Relaxed surfaces of ScSeCl (Pmmn)

Miller indices refer to the conventional cell with roughly a = 3.8 Å, b = 5.3 Å, c = 7.8 Å. A slab's termination, or an adsorbate's site, needn't be the most stable one. Unless it was free, the lattice is the bulk crystal's, which may come from another functional.

A (001) slab (4 Cl, 4 Sc and 4 Se atoms), relaxed in r2SCAN+D4:
12
Lattice="3.7471 0 0 0 5.3525 0 0 0 27.8317" pbc="T T F"
Cl 2.81 4.014 7.434
Sc 0.937 4.014 9.099
Se 0.937 1.338 9.319
Se 2.81 4.014 11.04
Sc 2.81 1.338 11.259
Cl 0.937 1.338 12.922
Cl 2.81 4.014 14.91
Sc 0.937 4.014 16.573
Se 0.937 1.338 16.791
Se 2.81 4.014 18.513
Sc 2.81 1.338 18.733
Cl 0.937 1.338 20.398
